Relaxed structures: amorphous SiO2/HfO2 with an oxide layer of 75% Ho and 25% W

Each slab has the added oxide between SiO2 below and HfO2 above. Learned potentials melted, quenched and relaxed it. DFT then relaxed only its middle, for up to 12 steps.

A slab (Hf24Ho6O111Si24W2), relaxed in r2SCAN:
167
Lattice="10.5 0 0 0 10.5 0 0 0 30" pbc="T T F"
O 9.397 2.346 5.497
O 0.727 4.237 5.53
O 8.346 4.826 5.504
Si 9.644 3.925 5.899
O 1.41 1.772 5.966
O 10.32 10.194 5.988
O 6.551 6.678 6.11
O 3.377 3.662 6.174
Si 10.37 1.303 6.283
Si 1.814 3.294 6.377
O 2.364 9.515 6.492
Si 7.235 5.285 6.62
O 4.699 8.564 6.716
O 6.019 4.172 6.765
Si 0.819 9.331 6.942
O 4.219 6.012 7.035
Si 5.361 7.169 7.102
Si 4.443 4.417 7.158
O 0.429 7.787 7.271
O 9.6 4.135 7.486
Si 3.451 9.07 7.62
O 9.992 1.498 7.864
O 1.483 3.366 7.975
O 7.773 5.666 8.13
O 0.869 9.965 8.443
O 2.749 7.837 8.457
Si 0.24 4.218 8.604
Si 1.226 7.245 8.619
O 5.928 7.349 8.63
O 4.053 10.207 8.623
O 4.112 3.984 8.683
O 0.948 5.666 8.716
Si 10.428 0.563 9.118
Si 8.083 4.674 9.513
O 9.231 10.036 9.583
O 7.459 3.148 9.688
O 9.692 4.418 9.826
O 0.245 7.754 9.82
Si 4.819 0.206 9.946
O 5.048 1.828 9.905
O 6.078 9.693 9.964
Si 4.28 3.262 10.083
Si 6.288 8.069 10.057
Si 9.497 8.617 10.326
O 0.384 1.298 10.482
O 7.954 8.075 10.514
O 2.816 3.008 10.725
O 7.403 5.425 10.808
O 4.931 4.479 10.972
Si 7.619 2.414 11.206
O 5.342 7.489 11.195
O 3.84 10.458 11.195
O 7.349 0.875 11.419
O 9.122 2.815 11.657
Si 6.295 4.77 11.844
O 10.024 8.959 11.861
Si 10.334 1.836 11.974
Si 2.547 3.171 12.334
O 6.729 3.275 12.266
Ho 3.727 6.559 12.365
O 1.004 2.742 12.637
O 1.897 7.784 12.561
Ho 7.989 9.748 12.644
Si 3.343 0.36 12.662
O 2.857 4.639 12.825
O 1.791 10.389 12.768
Si 0.914 8.992 12.869
O 9.731 0.771 13.049
O 3.447 1.949 13.008
O 5.881 5.568 13.168
O 4.355 10.097 13.675
O 7.939 7.882 13.95
O 4.336 7.46 14.224
O 0.148 9.101 14.318
O 0.176 5.537 14.44
O 7.316 0.335 14.474
Si 4.248 8.947 14.797
Ho 6.355 6.734 14.957
Ho 9.803 0.599 15.254
O 10.279 2.747 15.345
O 2.529 3.702 15.323
Ho 9.601 7.403 15.27
W 0.806 4.191 15.407
O 2.918 9.223 15.609
O 5.604 8.971 15.729
Ho 4.486 3.472 16.169
W 6.899 10.398 16.174
O 8.257 9.211 16.28
O 8.104 6.272 16.407
O 5.247 1.127 16.512
O 5.207 5.457 16.512
O 0.915 0.045 16.631
O 1.027 7.704 16.739
Si 1.772 9.136 16.718
O 8.108 1.228 16.77
O 0.696 4.864 17.042
O 3.822 3.989 18.074
O 2.479 9.465 18.172
O 6.55 10.116 18.22
Hf 8.037 6.371 18.376
O 6.236 7.424 18.39
O 2.895 1.66 18.48
O 10.027 2.152 18.539
Hf 4.76 5.864 18.546
O 9.742 7.545 18.467
Hf 4.789 0.872 18.553
O 6.386 2.132 18.631
Hf 0.879 6.29 18.56
O 2.915 6.823 18.622
O 9.768 10.197 18.604
Hf 1.087 0.672 18.78
Hf 8.216 1.009 18.857
O 6.707 4.934 18.908
O 9.488 5.113 19.118
O 1.401 4.579 19.694
O 4.534 9.823 19.833
Hf 2.98 3.326 19.865
Hf 10.136 3.48 19.997
Hf 2.892 8.466 19.963
Hf 6.333 8.721 19.954
Hf 6.223 3.456 20.094
Hf 9.765 8.81 20.052
O 4.542 4.657 20.288
O 1.17 9.846 20.277
O 7.988 10.027 20.317
O 4.642 2.048 20.419
O 8.193 2.469 20.416
O 1.047 7.33 20.392
O 8.043 7.421 20.407
O 1.225 2.107 20.456
O 4.672 7.385 20.472
O 2.887 3.283 22.11
O 6.387 3.285 22.111
O 9.881 3.287 22.113
O 2.886 8.535 22.122
O 6.388 8.537 22.124
O 9.88 8.539 22.125
O 2.888 0.756 22.308
O 6.39 0.757 22.311
O 9.888 0.759 22.311
O 2.889 6.01 22.314
O 6.391 6.01 22.316
O 9.889 6.012 22.318
Hf 1.139 1.872 22.594
Hf 4.64 1.871 22.594
Hf 8.138 1.875 22.596
Hf 1.139 7.125 22.608
Hf 4.641 7.123 22.607
Hf 8.139 7.128 22.611
Hf 2.889 4.534 23.697
Hf 6.39 4.534 23.699
Hf 9.889 4.536 23.7
Hf 2.889 9.79 23.703
Hf 6.389 9.789 23.705
Hf 9.888 9.791 23.706
O 1.14 0.437 24.125
O 4.638 0.437 24.125
O 8.139 0.439 24.128
O 1.138 3.242 24.064
O 4.639 3.241 24.066
O 8.137 3.242 24.071
O 1.142 5.682 24.131
O 4.639 5.681 24.129
O 8.14 5.683 24.132
O 1.136 8.495 24.078
O 4.638 8.494 24.079
O 8.136 8.495 24.086

A slab (Hf24Ho6O111Si24W2), relaxed in r2SCAN:
167
Lattice="10.5 0 0 0 10.5 0 0 0 30" pbc="T T F"
O 9.19 0.723 5.408
O 6.332 1.3 5.387
O 3.861 0.31 5.551
O 1.359 10.039 5.634
O 3.289 8.157 5.814
O 3.444 5.372 5.967
Si 7.74 1.018 6.161
Si 4.929 1.329 6.241
Si 2.856 9.693 6.197
Si 10.483 0.13 6.279
O 4.402 2.863 6.321
Si 3.821 6.833 6.593
O 5.456 6.79 6.61
Si 3.469 4.04 6.916
O 7.414 4.981 6.88
O 7.447 10.14 6.943
O 1.947 3.514 6.966
O 8.003 7.577 6.976
O 0.426 1.409 7.149
O 7.867 2.301 7.148
O 9.841 3.925 7.114
O 9.927 9.384 7.152
Si 6.879 6.454 7.305
Si 0.567 2.962 7.54
Si 8.284 3.799 7.576
Si 8.409 9.022 7.581
O 5.157 0.792 7.774
O 3.045 9.826 7.827
O 3.082 6.84 8.071
O 3.98 4.497 8.421
O 5.314 8.679 8.595
Si 4.472 10.071 8.6
O 6.716 6.516 8.924
O 0.556 2.949 9.159
O 8.104 3.951 9.168
O 8.279 9.181 9.173
Si 3.57 5.801 9.317
Si 5.784 7.583 9.699
O 4.152 0.055 10.106
O 4.484 6.827 10.201
Si 7.138 3.605 10.432
O 5.653 4.207 10.431
O 1.763 1.174 10.592
Si 0.641 2.345 10.637
O 3.069 4.949 10.628
O 7.138 1.986 10.652
Si 8.122 8.792 10.73
O 6.629 8.185 10.931
O 9.732 1.661 10.985
Si 3.297 1.04 11.074
O 3.934 2.493 11.2
Si 4.285 4.066 11.364
O 9.206 7.85 11.483
O 8.18 10.174 11.543
Si 8.281 1.331 11.602
O 1.006 3.471 11.746
O 7.906 4.213 11.707
O 3.264 0.362 12.539
O 0.33 5.998 12.481
Si 9.621 7.016 12.844
O 4.586 4.477 12.869
Si 0.613 4.446 12.978
O 8.155 1.519 13.167
Si 8.231 4.489 13.242
O 8.339 6.139 13.342
O 9.701 3.908 13.584
Ho 8.62 10.028 13.903
O 9.976 8.114 14.017
O 1.652 4.454 14.194
W 3.133 0.463 14.4
O 7.28 4.009 14.439
O 1.377 0.806 14.536
O 4.276 1.841 14.591
O 3.606 9.242 14.571
O 7.095 9.03 14.836
Ho 5.071 3.928 14.873
Ho 5.319 7.991 15.305
O 9.952 5.796 15.87
O 9.319 10.365 15.854
O 3.622 5.235 16.031
Hf 1.585 5.177 16.058
O 6.322 5.7 16.121
Hf 10.242 7.967 16.144
Hf 8.267 4.776 16.283
O 2.969 0.587 16.496
O 5.342 9.872 16.457
O 1.545 7.12 16.564
Ho 0.532 0.955 16.672
O 8.891 2.964 16.863
O 8.523 7.918 17.132
Ho 7.493 9.942 17.052
O 5.411 3.465 17.213
O 4.8 7.579 17.298
O 0.634 9.417 17.306
Si 4.225 0.073 17.378
O 1.479 3.74 17.397
Hf 4.877 5.574 17.658
O 5.34 1.033 18.148
O 8.334 5.069 18.247
O 7.945 0.915 18.639
O 3.646 9.594 18.581
Ho 1.745 8.181 18.675
O 0.149 1.666 18.78
O 3.188 1.805 18.943
Hf 8.769 2.902 18.89
O 10.415 6.947 18.865
W 5.156 2.736 18.964
O 6.228 6.385 19.029
Hf 8.161 7.007 18.966
O 7.018 8.879 19.05
O 3.368 6.616 19.064
O 4.053 4.188 19.176
Hf 1.749 3.236 19.341
Hf 5.119 8.129 19.319
O 6.79 3.234 19.479
O 10.295 4.012 19.803
O 1.637 9.873 20.227
Hf 7.298 0.115 20.415
Hf 3.419 0.427 20.463
Hf 10.474 0.499 20.512
Hf 0.087 5.852 20.518
O 2.111 4.866 20.552
O 8.986 9.673 20.622
O 5.196 9.829 20.587
Si 3.161 6.201 20.738
O 4.968 1.956 20.776
O 8.777 6.768 20.85
O 8.719 1.799 20.87
O 1.78 7.193 20.937
O 1.644 1.889 20.971
O 4.608 7.061 20.989
O 3.392 0.677 22.574
O 6.894 0.677 22.573
O 10.396 0.676 22.572
O 3.393 5.926 22.577
O 6.891 5.928 22.577
O 10.396 5.928 22.576
O 3.393 3.199 22.77
O 6.894 3.199 22.768
O 10.393 3.198 22.765
O 6.892 8.448 22.771
O 10.393 8.448 22.767
O 3.396 8.451 22.766
Hf 1.643 2.081 23.058
Hf 5.143 2.082 23.058
Hf 8.643 2.081 23.057
Hf 1.644 7.331 23.061
Hf 5.142 7.33 23.063
Hf 8.643 7.331 23.062
Hf 3.393 4.665 24.159
Hf 6.893 4.665 24.156
Hf 10.394 4.664 24.155
Hf 3.395 9.916 24.155
Hf 6.894 9.914 24.156
Hf 10.394 9.916 24.154
O 1.642 0.705 24.53
O 5.144 0.699 24.525
O 8.643 0.701 24.526
O 1.643 5.955 24.533
O 5.14 5.95 24.533
O 8.644 5.952 24.53
O 1.641 3.513 24.584
O 5.144 3.51 24.587
O 8.644 3.511 24.585
O 1.645 8.765 24.583
O 5.143 8.759 24.592
O 8.644 8.761 24.588

A slab (Hf24Ho6O111Si24W2), relaxed in r2SCAN:
167
Lattice="10.5 0 0 0 10.5 0 0 0 30" pbc="T T F"
O 3.067 4.83 5.437
O 4.667 7.1 5.506
O 5.625 4.54 5.557
O 2.52 8.545 5.633
O 5.421 1.825 5.818
O 1.335 2.779 5.847
O 0.708 10.421 5.89
Si 4.436 5.567 5.951
O 0.04 7.7 5.967
O 4.965 9.688 5.95
O 9.241 5.176 6.078
Si 4.02 8.399 6.242
O 3.071 0.876 6.339
O 7.597 3.036 6.316
Si 1.106 8.886 6.35
Si 5.995 3.208 6.422
Si 1.522 1.25 6.453
Si 2.011 4.146 6.479
Si 4.64 0.647 6.584
Si 10.241 6.297 6.745
O 1.077 5.396 6.933
Si 8.636 4.002 7.047
O 4.352 5.691 7.572
O 9.753 3.099 7.788
O 2.792 3.655 7.833
O 5.402 3.393 7.947
O 3.855 8.33 7.872
O 1.115 1.322 7.998
O 1.316 8.785 7.977
O 5.012 0.699 8.168
O 7.817 4.798 8.203
O 9.558 6.74 8.165
Si 4.153 4.334 8.431
Si 10.461 2.067 8.806
Si 2.661 8.774 8.894
Si 8.626 5.834 9.133
O 9.461 0.911 9.394
O 3.009 10.224 9.531
Si 4.476 0.418 9.675
O 0.55 2.996 9.957
O 3.854 4.644 9.959
O 9.793 5.234 10.066
O 7.544 6.495 10.097
O 2.527 7.73 10.145
O 5.42 9.877 10.499
O 4.401 1.734 10.638
Si 9.651 0.287 10.856
Si 10.474 4.109 11.003
O 10.417 9.34 11.007
O 5.607 7.362 11.266
Si 4.152 4.857 11.511
Si 6.724 6.218 11.46
O 8.231 0.041 11.6
O 5.772 4.894 11.601
O 0.12 1.278 11.675
Si 5.291 8.848 11.734
Si 2.721 7.584 11.751
O 1.212 4.571 11.889
O 9.243 3.681 11.982
Si 4.067 1.986 12.223
O 3.351 6.127 12.163
O 3.751 8.749 12.269
O 3.69 3.589 12.441
O 2.707 1.166 12.538
O 1.295 7.755 12.555
Si 0.166 8.912 12.558
O 7.651 6.156 12.764
Si 1.144 1.169 12.917
O 6.406 9.135 12.873
Si 7.888 9.752 12.976
O 9.153 8.632 13.226
O 5.248 1.67 13.255
O 0.686 10.172 13.48
Hf 8.665 4.631 13.605
O 0.763 2.331 13.945
Ho 1.654 4.345 13.925
O 7.837 0.263 14.213
O 10.358 5.457 14.178
O 8.187 2.907 14.557
Hf 6.412 1.719 14.915
Ho 9.64 0.957 15.354
O 8.249 5.332 15.627
Ho 9.5 7.151 15.595
O 2.915 5.198 15.907
O 1.204 0.623 15.953
O 6.018 3.506 16.039
O 5.51 0.666 16.23
O 2.86 2.628 16.21
O 1.058 7.033 16.228
O 9.604 9.336 16.165
O 10.257 2.83 16.483
Hf 8.335 3.635 16.646
O 7.841 1.625 16.693
Hf 4.329 3.763 17.056
W 1.441 1.909 17.16
W 2.417 6.434 17.22
O 3.313 7.987 17.342
O 9.001 7.209 17.708
Hf 6.384 0.871 18.044
Hf 9.75 9.281 18.108
O 4.088 5.454 18.179
O 10.392 0.8 18.254
O 1.437 3.453 18.315
O 2.379 0.915 18.426
O 4.837 2.531 18.456
O 8.327 4.412 18.535
O 7.851 9.928 18.535
O 1.421 6.09 18.7
Hf 3.144 9.386 18.931
O 4.843 10.377 18.881
O 1.09 9.075 19.041
Hf 8.387 6.357 19.44
O 7.064 2.036 19.618
O 6.791 7.509 19.887
Hf 0.806 0.895 20.121
O 3.307 7.825 20.11
O 9.462 7.915 20.084
Hf 1.173 4.03 20.19
Ho 4.712 6.192 20.177
Ho 4.277 1.55 20.386
O 10.09 2.619 20.359
Hf 8.156 3.39 20.363
Hf 7.749 9.249 20.455
O 2.273 2.425 20.574
Ho 1.152 7.414 20.59
O 6.667 4.957 20.692
O 9.833 5.261 20.715
O 2.71 10.432 20.78
O 9.697 10.365 20.849
O 2.661 5.302 20.885
O 6.28 10.394 20.959
O 1.04 3.696 22.488
O 4.537 3.694 22.49
O 8.037 3.695 22.488
O 1.039 8.946 22.487
O 4.537 8.944 22.488
O 8.039 8.945 22.485
O 1.04 0.973 22.681
O 4.539 0.972 22.682
O 8.038 0.972 22.681
O 1.039 6.222 22.682
O 4.539 6.221 22.685
O 8.04 6.221 22.681
Hf 2.788 5.108 22.974
Hf 6.288 5.108 22.973
Hf 9.789 5.109 22.972
Hf 2.788 10.359 22.972
Hf 6.288 10.359 22.971
Hf 9.789 10.36 22.97
Hf 1.04 2.444 24.071
Hf 4.539 2.444 24.073
Hf 8.039 2.444 24.072
Hf 1.039 7.696 24.072
Hf 4.54 7.694 24.072
Hf 8.039 7.694 24.069
O 2.786 3.739 24.448
O 6.288 3.74 24.447
O 9.789 3.738 24.445
O 2.787 8.989 24.445
O 6.289 8.99 24.444
O 9.787 8.989 24.442
O 2.79 1.297 24.496
O 6.289 1.298 24.496
O 9.788 1.297 24.495
O 2.789 6.548 24.497
O 6.29 6.55 24.495
O 9.789 6.547 24.497

A slab (Hf24Ho6O111Si24W2), relaxed in r2SCAN:
167
Lattice="10.5 0 0 0 10.5 0 0 0 30" pbc="T T F"
O 4.816 9.271 5.492
O 5.303 1.534 5.618
O 2.946 6.941 5.715
O 7.318 10.379 5.703
O 1.127 8.597 5.806
O 5.71 4.229 5.919
Si 5.718 0.02 6.066
O 1.994 0.681 6.135
O 5.503 6.865 6.2
Si 4.252 7.87 6.208
O 0.053 6.23 6.282
O 7.854 5.862 6.418
Si 1.434 7.113 6.401
O 9.991 10.393 6.409
Si 5.011 2.874 6.5
O 3.381 3.003 6.466
O 0.699 2.908 6.575
Si 1.025 9.971 6.634
Si 8.499 0.38 6.715
O 8.59 2.023 6.693
Si 6.28 5.552 6.706
Si 2.096 2.129 6.891
Si 9.253 5.872 7.25
Si 9.8 2.844 7.423
O 5.594 0.103 7.689
O 3.852 8.416 7.675
O 9.397 4.352 7.789
O 5.571 2.79 8.045
O 1.685 7.072 8.02
O 1.512 9.627 8.164
O 8.112 10.235 8.158
O 6.005 5.307 8.307
O 2.183 1.842 8.496
O 9.069 6.907 8.514
Si 2.499 8.381 8.556
O 10.091 1.973 8.759
Si 6.66 10.375 8.87
Si 5.738 3.947 9.184
O 6.268 8.845 9.412
Si 0.983 2.067 9.617
O 7.163 3.547 9.891
O 6.686 0.842 10.116
Si 9.356 6.996 10.122
O 2.675 8.405 10.141
O 0.99 3.507 10.429
O 4.748 4.308 10.395
O 0.075 8.001 10.438
Si 6.414 7.978 10.737
O 1.032 0.949 10.76
O 9.857 5.592 10.761
O 7.958 7.469 10.833
O 5.31 6.812 11.02
Si 1.497 8.118 11.24
Si 7.559 3.645 11.45
Si 10.481 4.276 11.468
Si 5.349 5.298 11.581
O 9.128 3.359 11.682
O 9.281 10.39 11.829
O 6.933 5.065 11.926
Si 0.337 0.162 11.996
Ho 7.31 0.494 12.031
O 6.024 9.028 11.965
O 1.977 6.864 12.08
O 1.296 9.379 12.241
O 6.764 2.578 12.402
O 4.513 4.806 12.866
O 0.653 4.506 12.951
O 5.07 0.54 13.236
O 0.483 1.027 13.389
Si 5.43 9.486 13.438
Ho 2.607 5.625 13.561
Ho 5.081 2.697 13.807
O 4.357 8.498 14.133
O 6.856 9.431 14.226
O 9.093 2.637 14.413
O 2.868 3.26 14.43
Si 10.142 1.347 14.706
O 6.528 4.133 14.911
Ho 0.244 4.24 15.182
O 6.804 1.463 15.258
O 9.235 0.257 15.432
O 1.423 6.028 15.405
O 2.898 0.642 15.579
O 4.115 6.326 15.594
O 0.685 2.083 15.715
W 7.658 3.035 15.651
Si 4.282 7.97 15.689
Hf 7.443 9.936 16.031
W 2.797 2.362 16.053
O 2.804 8.238 16.374
O 4.499 2.783 16.455
O 9.021 4.125 16.494
O 5.476 8.713 16.554
O 1.857 3.988 16.805
O 8.607 8.58 16.785
Hf 2.636 6.1 17.013
Ho 1.929 10.015 17.216
O 7.228 2.776 17.416
O 2.369 1.728 17.904
O 4.241 6.932 18.209
O 7.158 10.418 18.191
Ho 5.451 3.69 18.482
O 3.399 4.609 18.545
O 0.066 4.91 18.537
O 7.117 5.164 18.508
O 3.601 9.912 18.533
O 0.094 10.052 18.456
Hf 8.725 3.852 18.662
Hf 8.792 9.022 18.674
Hf 5.187 8.617 18.76
Hf 1.57 3.462 18.894
O 10.244 2.415 18.985
O 1.817 6.922 19.012
O 7.056 7.95 18.991
O 5.064 1.913 19.593
O 7.645 2.646 19.857
O 9.311 7.525 19.878
Hf 6.884 0.905 20.009
Hf 3.626 6.077 20.025
Hf 3.483 0.741 20.052
Hf 0.221 0.766 20.086
Hf 0.189 6.165 20.073
Hf 7.01 6.295 20.117
O 1.925 2.074 20.341
O 5.135 7.387 20.443
O 8.778 10.363 20.432
O 5.333 4.851 20.465
O 8.827 4.984 20.503
O 5.296 10.042 20.51
O 1.812 4.811 20.583
O 1.796 10.044 20.583
O 0.057 0.758 22.19
O 3.557 0.762 22.184
O 7.053 0.759 22.185
O 0.054 6.008 22.194
O 3.559 6.012 22.192
O 7.055 6.008 22.194
O 0.058 3.481 22.385
O 3.552 3.485 22.386
O 7.053 3.484 22.386
O 0.054 8.732 22.381
O 3.553 8.736 22.389
O 7.056 8.731 22.384
Hf 1.804 4.597 22.679
Hf 5.303 4.598 22.679
Hf 8.806 4.598 22.677
Hf 1.803 9.848 22.671
Hf 5.306 9.846 22.672
Hf 8.804 9.847 22.671
Hf 0.055 2.012 23.772
Hf 3.554 2.009 23.771
Hf 7.052 2.011 23.769
Hf 0.055 7.264 23.773
Hf 3.554 7.262 23.776
Hf 7.055 7.26 23.776
O 1.812 0.716 24.144
O 5.306 0.716 24.143
O 8.797 0.719 24.141
O 1.811 5.969 24.148
O 8.806 5.968 24.149
O 1.802 3.156 24.204
O 5.3 3.156 24.2
O 8.806 3.158 24.197
O 5.305 5.965 24.154
O 1.8 8.409 24.198
O 5.306 8.406 24.197
O 8.805 8.409 24.197

A slab (Hf24Ho6O111Si24W2), relaxed in r2SCAN:
167
Lattice="10.5 0 0 0 10.5 0 0 0 29" pbc="T T F"
O 3.835 1.949 5.062
O 5.42 7.312 5.061
O 4.566 9.791 5.144
O 7.179 9.641 5.222
O 4.214 4.76 5.309
O 2.009 0.063 5.495
O 2.869 7.014 5.599
O 0.617 8.298 5.552
Si 5.799 8.831 5.627
O 9.753 10.49 5.554
Si 3.579 0.453 5.705
O 0.619 5.64 5.688
Si 4.319 6.324 5.804
O 7.817 1.751 5.911
Si 3.627 3.347 5.908
Si 8.202 0.136 6.034
Si 0.658 9.84 6.05
O 2.006 3.444 6.085
Si 1.352 7.005 6.148
O 9.778 3.491 6.196
Si 0.667 4.243 6.518
Si 8.435 2.931 6.896
O 5.976 8.555 7.22
O 3.978 0.544 7.283
O 4.425 3.103 7.303
O 7.401 4.099 7.419
O 4.625 6.351 7.407
O 8.092 10.269 7.628
O 0.725 9.852 7.659
O 1.272 7.04 7.782
Si 4.677 1.736 8.142
O 0.771 4.534 8.116
Si 5.634 7.336 8.233
O 8.822 2.155 8.263
O 6.238 1.427 8.466
Si 7.788 0.97 8.677
O 6.863 6.361 8.682
Si 7.077 4.739 8.903
Si 1.058 5.946 8.926
Si 1.024 9.827 9.276
O 5.793 3.996 9.54
O 4.716 7.795 9.478
O 4.012 2.091 9.588
O 2.363 8.953 9.593
O 10.213 6.353 9.724
O 2.419 6.232 9.817
O 10.243 9.054 9.914
O 1.224 0.808 10.011
O 8.214 4.338 9.993
Si 3.212 7.665 10.104
O 7.89 0.463 10.187
Si 5.019 2.974 10.532
O 10.272 2.884 10.61
Si 9.873 7.648 10.668
Si 1.025 2.009 11.139
Si 8.982 3.619 11.217
O 5.818 1.765 11.288
O 8.447 7.659 11.364
Si 7.203 1.024 11.548
O 2.083 3.219 11.464
O 4.453 3.967 11.649
O 3.495 7.787 11.688
O 0.522 7.484 11.83
O 8.238 2.26 11.978
Si 3.094 3.991 12.514
O 9.097 4.538 12.503
O 0.774 1.309 12.61
O 7.397 10.414 12.698
O 2.909 5.56 12.986
Si 3.264 7.165 13.152
Si 0.425 7.954 13.35
Ho 7.834 8.001 13.344
Ho 9.329 0.845 13.51
O 9.915 9.2 13.542
O 3.153 3.071 13.833
O 7.028 6.073 13.807
O 1.972 7.956 13.832
O 6.157 3.21 13.917
Hf 7.772 4.175 14.059
O 4.522 7.543 14.107
O 10.045 6.844 14.272
Ho 2.108 1.37 14.577
O 8.957 2.666 14.901
O 4.088 0.649 15.018
O 7.648 0.573 15.54
O 0.055 0.863 15.47
Ho 4.818 2.747 15.49
Ho 5.65 6.219 15.524
Ho 5.111 9.403 15.637
O 7.009 8.105 15.68
O 1.045 4.994 15.784
O 7.225 4.663 15.999
W 0.126 6.519 16.055
O 4.048 4.739 16.162
O 0.98 8.04 16.29
W 8.985 1.313 16.405
O 2.668 2.401 16.428
O 3.805 8.237 16.752
O 9.062 6.539 16.949
Hf 2.467 4.454 17.359
O 9.198 10.348 17.525
O 8.549 2.642 17.645
O 5.841 2.939 17.646
Hf 7.554 8.141 17.718
O 6.194 9.612 17.664
O 6.383 6.409 17.825
O 0.708 2.86 17.902
Hf 7.28 4.344 17.918
O 1.046 6.202 17.895
Hf 2.384 7.98 18.087
O 1.497 9.953 18.097
Hf 2.171 1.41 18.196
O 3.43 6.001 18.47
O 4.02 0.816 18.753
O 3.176 3.24 18.873
O 9.118 8.147 19.058
O 8.865 4.74 19.196
Hf 4.992 2.646 19.416
Hf 5.043 6.541 19.444
Hf 5.261 9.878 19.421
Hf 10.256 9.969 19.358
Hf 10.014 2.904 19.472
Hf 10.273 6.301 19.499
O 3.886 8.335 19.466
O 9.209 1.096 19.749
O 5.996 4.58 19.741
O 6.439 8.108 19.827
O 1.169 1.22 19.947
O 1.052 8.007 19.887
O 6.23 1.107 19.98
O 0.839 4.629 19.999
O 5.111 2.877 21.561
O 10.366 2.861 21.562
O 5.114 6.367 21.561
O 10.37 6.364 21.563
O 5.113 9.865 21.554
O 10.363 9.87 21.556
O 2.39 9.87 21.749
O 2.39 2.871 21.76
O 7.639 2.871 21.755
O 2.393 6.368 21.756
O 7.645 6.365 21.75
O 7.637 9.866 21.76
Hf 1.275 1.119 22.043
Hf 6.527 1.119 22.042
Hf 1.277 4.619 22.048
Hf 6.524 4.619 22.046
Hf 1.277 8.119 22.04
Hf 6.526 8.114 22.042
Hf 3.861 2.87 23.146
Hf 9.111 2.866 23.144
Hf 3.862 6.369 23.146
Hf 9.11 6.365 23.143
Hf 3.861 9.868 23.137
Hf 9.113 9.866 23.142
O 5.153 1.12 23.509
O 10.404 1.114 23.516
O 5.155 4.622 23.52
O 10.404 4.614 23.518
O 5.154 8.119 23.513
O 10.404 8.121 23.51
O 2.714 1.117 23.568
O 7.964 1.119 23.57
O 2.713 4.622 23.577
O 7.963 4.619 23.572
O 2.714 8.123 23.567
O 7.964 8.112 23.57
